Relaxed structures from a DFT study of Ni on Ge's site at the 90° Shockley partial in Ge (Fd-3m)

They can include metastable forms and reference structures, such as a clean host or a free molecule. Learned potentials proposed many of the starting structures, and made any amorphous part.

The defect in the dipole's cell (Ge575Ni, charge -2), relaxed in r2SCAN:
576
Lattice="19.6782 -19.7375 0.0104 21.9969 19.7375 -0.0297 0 0 16.0607" pbc="T T T"
Ge 20.502 -16.858 0.017
Ge 22.784 -16.022 0.015
Ge 15.738 -13.562 0.014
Ge 22.695 -13.564 0.011
Ge 18.055 -12.736 0.014
Ge 24.973 -12.698 0.008
Ge 11.011 -10.303 0.016
Ge 18.024 -10.268 0.011
Ge 24.946 -10.257 0.004
Ge 20.345 -9.45 0.009
Ge 20.377 -6.987 0.009
Ge 27.264 -7.001 -0.005
Ge 15.732 -6.158 0.004
Ge 22.701 -6.164 0.006
Ge 29.571 -6.206 0.011
Ge 8.611 -6.149 0.011
Ge 29.599 -3.77 0.031
Ge 36.285 -3.769 -0.004
Ge 8.524 -3.672 -0.001
Ge 15.836 -3.688 0.004
Ge 22.81 -3.702 0.006
Ge 3.821 -2.882 0.023
Ge 18.209 -2.877 0.004
Ge 25.14 -2.879 0.002
Ge 18.53 -0.424 0.011
Ge 1.12 0.412 0.037
Ge 20.867 0.414 -0.006
Ge 28.286 2.756 -0.015
Ge 35.53 2.84 0.012
Ge 7.675 2.916 -0.003
Ge 21.168 2.867 0.005
Ge 14.363 3.019 0.018
Ge 23.522 3.69 0.008
Ge 37.831 3.707 -0.012
Ge 16.666 3.768 0.006
Ge 30.676 6.03 0.028
Ge 16.723 6.205 0.008
Ge 23.622 6.153 0.002
Ge 33.006 6.931 -0.004
Ge 19.03 7.009 0.001
Ge 25.969 6.954 0.009
Ge 25.988 9.427 0.001
Ge 12.157 9.461 -0.011
Ge 19.045 9.458 0.004
Ge 28.321 10.248 0.012
Ge 14.452 10.272 0.025
Ge 21.351 10.281 -0.004
Ge 21.308 12.739 -0.006
Ge 28.289 12.729 -0.003
Ge 16.702 13.53 -0.009
Ge 23.615 13.56 -0.008
Ge 23.514 16.021 -0.009
Ge 18.867 16.84 -0.009
Ge 31.87 -2.893 0.133
Ge 3.488 -0.417 0.086
Ge 7.949 0.447 0.074
Ge 30.714 3.511 0.129
Ge 14.415 12.707 0.06
Ge 13.927 0.641 0.277
Ge 32.207 -0.465 0.628
Ge 11.606 0.648 1.306
Ge 34.608 -0.573 1.748
Ge 11.046 3.001 1.843
Ge 12.197 -6.085 1.944
Ge 12.233 -3.579 1.876
Ge 24.361 0.391 1.943
Ge 8.717 7.069 1.939
Ge 17.041 -16.852 2.023
Ge 19.335 -16.019 2.026
Ge 19.233 -13.561 2.02
Ge 26.126 -13.528 2.001
Ge 14.518 -12.777 2.02
Ge 21.534 -12.737 2.016
Ge 14.514 -10.287 2.012
Ge 21.5 -10.281 2.013
Ge 28.377 -10.247 1.984
Ge 16.848 -9.454 2.021
Ge 30.689 -9.488 2.005
Ge 9.841 -9.444 2.026
Ge 23.801 -9.448 2.014
Ge 30.675 -7.069 2.012
Ge 16.881 -6.977 2.023
Ge 23.83 -7.001 2.013
Ge 9.844 -6.934 2.013
Ge 19.224 -6.165 2.019
Ge 26.135 -6.186 2.005
Ge 5.028 -3.694 2.036
Ge 19.334 -3.698 2.023
Ge 26.221 -3.743 2.007
Ge 35.157 -2.957 2.004
Ge 21.683 -2.875 2.012
Ge 28.517 -2.947 2.042
Ge 7.351 -2.831 2.045
Ge 14.679 -2.816 1.989
Ge 29.105 -0.563 2.01
Ge 21.984 -0.42 1.993
Ge 17.497 0.424 2.041
Ge 39.346 0.418 1.991
Ge 24.691 2.845 1.998
Ge 4.264 2.884 2.016
Ge 17.727 2.882 2.017
Ge 27.1 3.606 1.997
Ge 34.189 3.568 1.997
Ge 20.052 3.703 2.013
Ge 6.509 3.767 1.982
Ge 13.276 3.899 1.999
Ge 27.152 6.095 1.999
Ge 34.189 6.071 1.994
Ge 20.152 6.162 2.008
Ge 13.301 6.304 2.012
Ge 29.514 6.897 2.038
Ge 15.609 7.043 2.015
Ge 22.475 6.988 2.007
Ge 29.514 9.405 2.013
Ge 15.606 9.472 2.026
Ge 22.501 9.451 2.005
Ge 17.899 10.29 2.009
Ge 24.826 10.27 2.004
Ge 17.851 12.736 2.007
Ge 24.793 12.739 2.002
Ge 20.141 13.56 2.001
Ge 27.114 13.573 2.004
Ge 20.033 16.011 1.994
Ge 22.316 16.846 1.994
Ge 21.998 19.309 2.004
Ge 32.944 -6.224 2.09
Ge 15.182 -0.385 2.086
Ge 4.665 0.431 2.091
Ge 31.89 2.478 2.116
Ge 32.888 -3.789 2.153
Ge 7.081 -0.359 2.199
Ni 31.169 0.31 2.451
Ge 11.743 -0.358 3.611
Ge 35.712 0.36 3.821
Ge 11.129 -2.767 3.911
Ge 38.136 -0.43 3.936
Ge 27.757 0.306 3.896
Ge 9.889 3.854 3.864
Ge 9.875 6.278 3.922
Ge 20.511 -16.852 4.032
Ge 22.79 -16.012 4.034
Ge 15.73 -13.583 4.022
Ge 22.692 -13.561 4.025
Ge 18.048 -12.751 4.026
Ge 24.979 -12.728 4.019
Ge 11.009 -10.314 4.028
Ge 18.023 -10.283 4.023
Ge 24.943 -10.284 4.017
Ge 20.343 -9.461 4.021
Ge 27.235 -9.46 4.001
Ge 13.335 -9.43 4.009
Ge 20.378 -6.999 4.021
Ge 27.242 -7.031 4.013
Ge 13.351 -6.926 3.987
Ge 29.552 -6.287 4.022
Ge 22.697 -6.169 4.018
Ge 8.681 -6.062 4.031
Ge 15.713 -6.13 4.028
Ge 29.579 -3.883 4.026
Ge 22.806 -3.711 4.016
Ge 36.293 -3.742 4.026
Ge 15.79 -3.648 4.036
Ge 8.667 -3.539 4.025
Ge 3.791 -2.892 4.032
Ge 18.186 -2.862 4.031
Ge 25.126 -2.888 4.008
Ge 3.467 -0.426 4.038
Ge 25.408 -0.436 3.97
Ge 1.138 0.421 4.012
Ge 20.884 0.413 4.034
Ge 28.229 2.747 4.026
Ge 35.492 2.838 3.972
Ge 14.299 2.908 3.982
Ge 21.18 2.868 4.015
Ge 7.624 3.014 4.016
Ge 16.612 3.714 4.019
Ge 23.535 3.686 4.001
Ge 37.811 3.684 3.997
Ge 16.701 6.169 4.02
Ge 23.635 6.156 4.006
Ge 32.998 6.915 4.005
Ge 19.013 6.986 4.013
Ge 25.984 6.96 3.998
Ge 12.163 7.075 4.016
Ge 19.034 9.439 4.01
Ge 26.008 9.444 4.004
Ge 12.152 9.493 4.022
Ge 14.458 10.27 4.035
Ge 21.34 10.269 4.012
Ge 28.347 10.281 4.011
Ge 21.298 12.728 4.008
Ge 28.337 12.78 4.005
Ge 16.699 13.549 4.018
Ge 23.603 13.549 4.006
Ge 23.493 16.008 4
Ge 18.871 16.856 3.994
Ge 18.509 -0.409 4.088
Ge 14.038 0.446 4.065
Ge 30.689 3.47 4.061
Ge 30.664 6.007 4.061
Ge 14.425 12.698 4.059
Ge 31.769 -2.871 4.172
Ge 8.05 0.625 4.302
Ge 31.146 -0.468 4.635
Ge 10.361 0.639 5.345
Ge 28.921 -0.648 5.806
Ge 39.33 0.407 5.941
Ge 10.926 2.981 5.872
Ge 17.019 -16.864 6.036
Ge 19.321 -16.032 6.041
Ge 19.224 -13.571 6.037
Ge 26.125 -13.513 6.041
Ge 14.55 -12.745 6.028
Ge 21.528 -12.746 6.035
Ge 14.527 -10.266 6.015
Ge 21.492 -10.288 6.032
Ge 28.387 -10.258 6.002
Ge 9.838 -9.452 6.035
Ge 23.795 -9.461 6.024
Ge 30.686 -9.459 6.04
Ge 16.859 -9.448 6.027
Ge 16.892 -6.978 6.024
Ge 23.815 -7.014 6.027
Ge 30.68 -7.039 6.047
Ge 9.842 -6.945 6.035
Ge 19.233 -6.166 6.026
Ge 26.118 -6.207 6.02
Ge 12.19 -6.093 6.011
Ge 26.183 -3.773 6.022
Ge 5.01 -3.716 6.028
Ge 19.345 -3.704 6.026
Ge 12.219 -3.589 5.987
Ge 28.48 -3.022 6.011
Ge 21.693 -2.875 6.023
Ge 35.149 -2.903 6.028
Ge 7.312 -2.827 6.02
Ge 22.006 -0.423 6.029
Ge 34.852 -0.436 5.958
Ge 24.348 0.409 5.996
Ge 4.271 2.896 6.03
Ge 17.713 2.876 6.029
Ge 24.663 2.862 6.016
Ge 13.237 3.743 5.999
Ge 20.048 3.696 6.019
Ge 27.047 3.652 5.995
Ge 34.305 3.655 6.02
Ge 6.521 3.79 6.044
Ge 27.13 6.127 6.014
Ge 34.229 6.132 6.009
Ge 13.27 6.189 6.007
Ge 20.15 6.159 6.02
Ge 29.486 6.932 6.028
Ge 8.734 7.047 5.958
Ge 15.575 7 6.026
Ge 22.477 6.977 6.014
Ge 15.588 9.443 6.038
Ge 22.501 9.441 6.016
Ge 29.502 9.428 6.024
Ge 17.891 10.258 6.017
Ge 24.825 10.256 6.013
Ge 17.854 12.703 6.008
Ge 24.786 12.725 6.01
Ge 20.138 13.559 6.012
Ge 27.105 13.554 6.01
Ge 20.038 16.018 6.004
Ge 22.324 16.849 6.007
Ge 22.022 19.317 5.983
Ge 32.967 -6.231 6.078
Ge 32.919 -3.802 6.108
Ge 14.633 -2.815 6.069
Ge 6.801 -0.388 6.129
Ge 4.497 0.428 6.069
Ge 17.327 0.43 6.097
Ge 31.991 2.77 6.125
Ge 14.9 -0.347 6.205
Ge 32.552 0.347 6.444
Ge 10.228 -0.391 7.623
Ge 10.847 -2.805 7.918
Ge 27.921 0.332 7.864
Ge 36.018 0.376 7.927
Ge 9.892 3.84 7.913
Ge 20.506 -16.858 8.048
Ge 22.787 -16.021 8.046
Ge 15.734 -13.568 8.042
Ge 22.697 -13.562 8.041
Ge 18.052 -12.739 8.045
Ge 24.975 -12.695 8.039
Ge 11.007 -10.306 8.046
Ge 18.021 -10.271 8.041
Ge 24.949 -10.252 8.035
Ge 13.343 -9.459 8.025
Ge 20.343 -9.451 8.039
Ge 27.25 -9.433 8.01
Ge 13.376 -6.969 8.002
Ge 20.375 -6.988 8.04
Ge 27.27 -6.993 8.026
Ge 15.73 -6.16 8.034
Ge 22.699 -6.164 8.036
Ge 29.577 -6.191 8.05
Ge 8.609 -6.149 8.04
Ge 36.307 -3.787 8.006
Ge 8.523 -3.672 8.029
Ge 15.835 -3.689 8.034
Ge 22.806 -3.701 8.038
Ge 18.208 -2.878 8.034
Ge 25.136 -2.879 8.026
Ge 18.532 -0.425 8.04
Ge 25.509 -0.432 7.97
Ge 38.326 -0.433 7.99
Ge 20.871 0.415 8.017
Ge 28.214 2.799 7.989
Ge 35.519 2.817 8.029
Ge 7.675 2.915 8.027
Ge 21.167 2.868 8.031
Ge 14.364 3.019 8.047
Ge 23.52 3.69 8.025
Ge 37.822 3.702 8.027
Ge 16.667 3.769 8.034
Ge 30.649 6.074 8.039
Ge 16.724 6.208 8.035
Ge 23.621 6.154 8.028
Ge 9.868 6.262 7.967
Ge 32.998 6.925 8.016
Ge 12.168 7.037 8.01
Ge 19.032 7.009 8.029
Ge 25.967 6.955 8.025
Ge 25.987 9.428 8.026
Ge 12.16 9.458 8.017
Ge 19.045 9.459 8.029
Ge 28.32 10.248 8.033
Ge 14.456 10.268 8.048
Ge 21.352 10.279 8.023
Ge 21.307 12.738 8.02
Ge 28.287 12.729 8.024
Ge 16.713 13.516 8.013
Ge 23.615 13.558 8.019
Ge 23.512 16.02 8.016
Ge 18.882 16.837 8.015
Ge 29.608 -3.746 8.055
Ge 3.82 -2.883 8.051
Ge 3.489 -0.418 8.112
Ge 1.122 0.411 8.061
Ge 7.947 0.446 8.104
Ge 30.632 3.573 8.053
Ge 14.423 12.703 8.074
Ge 31.917 -2.972 8.178
Ge 13.929 0.641 8.307
Ge 32.486 -0.634 8.725
Ge 11.608 0.648 9.336
Ge 34.787 -0.625 9.777
Ge 12.232 -3.579 9.906
Ge 11.047 3 9.873
Ge 19.236 -13.559 10.049
Ge 26.127 -13.53 10.031
Ge 14.503 -12.8 10.049
Ge 21.538 -12.733 10.046
Ge 14.5 -10.302 10.042
Ge 21.504 -10.275 10.043
Ge 28.378 -10.25 10.014
Ge 30.692 -9.495 10.033
Ge 23.807 -9.44 10.044
Ge 30.682 -7.077 10.04
Ge 23.835 -6.988 10.043
Ge 9.842 -6.932 10.043
Ge 19.219 -6.17 10.049
Ge 26.144 -6.17 10.035
Ge 12.196 -6.084 9.974
Ge 26.235 -3.716 10.037
Ge 35.216 -3.017 10.041
Ge 21.676 -2.876 10.043
Ge 14.678 -2.816 10.019
Ge 28.793 -0.454 9.994
Ge 21.968 -0.42 10.029
Ge 24.338 0.402 9.98
Ge 39.366 0.418 10.017
Ge 4.266 2.883 10.046
Ge 17.729 2.884 10.047
Ge 24.669 2.855 10.029
Ge 34.171 3.521 10.03
Ge 27.066 3.633 10.025
Ge 20.055 3.703 10.044
Ge 6.511 3.765 10.012
Ge 13.277 3.897 10.028
Ge 34.158 6.045 10.023
Ge 27.135 6.116 10.031
Ge 20.153 6.163 10.038
Ge 13.304 6.302 10.041
Ge 15.611 7.042 10.044
Ge 22.478 6.986 10.037
Ge 8.718 7.066 9.969
Ge 29.507 9.419 10.044
Ge 22.501 9.45 10.036
Ge 17.903 10.285 10.039
Ge 24.826 10.266 10.034
Ge 17.858 12.729 10.036
Ge 24.791 12.736 10.032
Ge 20.147 13.556 10.031
Ge 27.113 13.571 10.034
Ge 20.04 16.007 10.023
Ge 22.321 16.843 10.024
Ge 22.012 19.307 10.033
Ge 17.046 -16.854 10.052
Ge 19.34 -16.017 10.055
Ge 16.839 -9.466 10.051
Ge 9.839 -9.442 10.055
Ge 16.874 -6.985 10.054
Ge 32.968 -6.276 10.128
Ge 5.026 -3.696 10.066
Ge 19.327 -3.702 10.054
Ge 28.548 -2.917 10.073
Ge 7.348 -2.831 10.075
Ge 15.185 -0.385 10.117
Ge 4.661 0.429 10.122
Ge 17.502 0.425 10.072
Ge 31.705 2.759 10.137
Ge 29.497 6.916 10.064
Ge 15.609 9.472 10.053
Ge 32.948 -3.855 10.181
Ge 7.078 -0.36 10.229
Ge 31.086 0.35 10.437
Ge 11.743 -0.358 11.64
Ge 11.128 -2.766 11.941
Ge 35.772 0.354 11.868
Ge 9.89 3.852 11.894
Ge 24.979 -12.731 12.048
Ge 24.94 -10.287 12.046
Ge 27.232 -9.467 12.029
Ge 13.334 -9.431 12.04
Ge 27.233 -7.04 12.041
Ge 13.35 -6.926 12.017
Ge 29.543 -6.308 12.043
Ge 22.697 -6.166 12.049
Ge 22.803 -3.708 12.046
Ge 25.125 -2.886 12.042
Ge 25.359 -0.428 12.025
Ge 38.177 -0.434 11.971
Ge 1.135 0.419 12.05
Ge 27.678 0.367 11.989
Ge 35.489 2.825 12.014
Ge 14.3 2.909 12.013
Ge 7.624 3.013 12.046
Ge 16.613 3.715 12.05
Ge 23.536 3.688 12.047
Ge 37.81 3.683 12.02
Ge 23.633 6.157 12.043
Ge 9.876 6.275 11.952
Ge 33.001 6.918 12.043
Ge 19.014 6.985 12.045
Ge 25.983 6.961 12.045
Ge 12.164 7.069 12.045
Ge 19.034 9.439 12.044
Ge 26.006 9.444 12.041
Ge 21.34 10.268 12.045
Ge 28.345 10.281 12.049
Ge 21.298 12.727 12.042
Ge 28.335 12.781 12.038
Ge 23.604 13.547 12.038
Ge 23.492 16.007 12.033
Ge 18.89 16.849 12.032
Ge 20.514 -16.854 12.062
Ge 22.792 -16.014 12.063
Ge 15.728 -13.585 12.052
Ge 22.692 -13.562 12.055
Ge 18.048 -12.752 12.054
Ge 11.006 -10.309 12.058
Ge 18.022 -10.284 12.053
Ge 20.343 -9.461 12.051
Ge 20.377 -6.998 12.05
Ge 8.68 -6.061 12.062
Ge 15.712 -6.131 12.059
Ge 29.564 -3.904 12.058
Ge 36.321 -3.769 12.077
Ge 15.789 -3.648 12.067
Ge 8.665 -3.538 12.055
Ge 3.791 -2.893 12.064
Ge 18.183 -2.862 12.063
Ge 3.465 -0.427 12.072
Ge 18.508 -0.408 12.123
Ge 14.039 0.446 12.095
Ge 20.885 0.414 12.076
Ge 28.177 2.803 12.074
Ge 21.18 2.87 12.052
Ge 30.645 6.076 12.108
Ge 16.702 6.17 12.051
Ge 12.155 9.487 12.051
Ge 14.465 10.253 12.072
Ge 14.441 12.676 12.107
Ge 16.713 13.527 12.057
Ge 31.793 -3.005 12.2
Ge 30.619 3.576 12.176
Ge 8.049 0.623 12.332
Ge 31.222 -0.654 12.721
Ge 10.36 0.638 13.375
Ge 28.928 -0.65 13.809
Ge 10.925 2.98 13.903
Ge 14.528 -10.264 14.046
Ge 28.386 -10.261 14.031
Ge 26.12 -6.206 14.049
Ge 12.19 -6.093 14.041
Ge 12.219 -3.589 14.017
Ge 28.485 -3.032 14.044
Ge 34.889 -0.444 13.983
Ge 39.323 0.406 13.995
Ge 13.236 3.743 14.03
Ge 34.233 6.138 14.048
Ge 13.27 6.189 14.039
Ge 8.734 7.045 13.987
Ge 22.5 9.442 14.05
Ge 24.825 10.256 14.049
Ge 24.786 12.725 14.043
Ge 20.139 13.558 14.048
Ge 27.105 13.555 14.044
Ge 20.041 16.018 14.048
Ge 22.326 16.849 14.044
Ge 22.018 19.316 14.025
Ge 17.021 -16.863 14.063
Ge 19.322 -16.032 14.066
Ge 19.224 -13.57 14.066
Ge 26.124 -13.514 14.07
Ge 14.554 -12.742 14.059
Ge 21.528 -12.745 14.064
Ge 21.493 -10.287 14.062
Ge 23.795 -9.46 14.054
Ge 30.687 -9.465 14.065
Ge 9.839 -9.45 14.069
Ge 16.86 -9.447 14.057
Ge 16.892 -6.977 14.054
Ge 23.816 -7.012 14.056
Ge 30.678 -7.047 14.073
Ge 9.842 -6.944 14.065
Ge 19.233 -6.166 14.057
Ge 32.969 -6.246 14.118
Ge 26.181 -3.769 14.053
Ge 5.009 -3.716 14.061
Ge 19.344 -3.704 14.056
Ge 21.692 -2.874 14.057
Ge 35.148 -2.914 14.056
Ge 7.312 -2.827 14.052
Ge 14.632 -2.814 14.1
Ge 22.009 -0.423 14.075
Ge 4.496 0.427 14.102
Ge 17.324 0.431 14.13
Ge 24.356 0.407 14.074
Ge 4.27 2.896 14.06
Ge 17.713 2.876 14.061
Ge 24.667 2.861 14.066
Ge 27.053 3.648 14.089
Ge 20.048 3.697 14.055
Ge 34.313 3.662 14.057
Ge 6.521 3.789 14.074
Ge 27.131 6.125 14.065
Ge 20.149 6.159 14.053
Ge 29.486 6.934 14.103
Ge 15.576 6.996 14.061
Ge 22.477 6.978 14.051
Ge 15.59 9.438 14.079
Ge 29.503 9.429 14.067
Ge 17.892 10.255 14.055
Ge 17.856 12.7 14.056
Ge 32.921 -3.82 14.183
Ge 6.801 -0.388 14.162
Ge 14.897 -0.346 14.235
Ge 31.989 2.804 14.16
Ge 32.61 0.392 14.397
Ge 10.228 -0.392 15.654
Ge 10.848 -2.805 15.949
Ge 9.891 3.841 15.944
Ge 27.247 -9.438 16.039
Ge 13.378 -6.967 16.032
Ge 25.584 -0.441 16.018
Ge 38.284 -0.432 16.036
Ge 28.058 0.272 15.988
Ge 35.963 0.384 16.002
Ge 9.867 6.263 15.998
Ge 12.166 7.04 16.041
Ge 13.347 -9.455 16.057
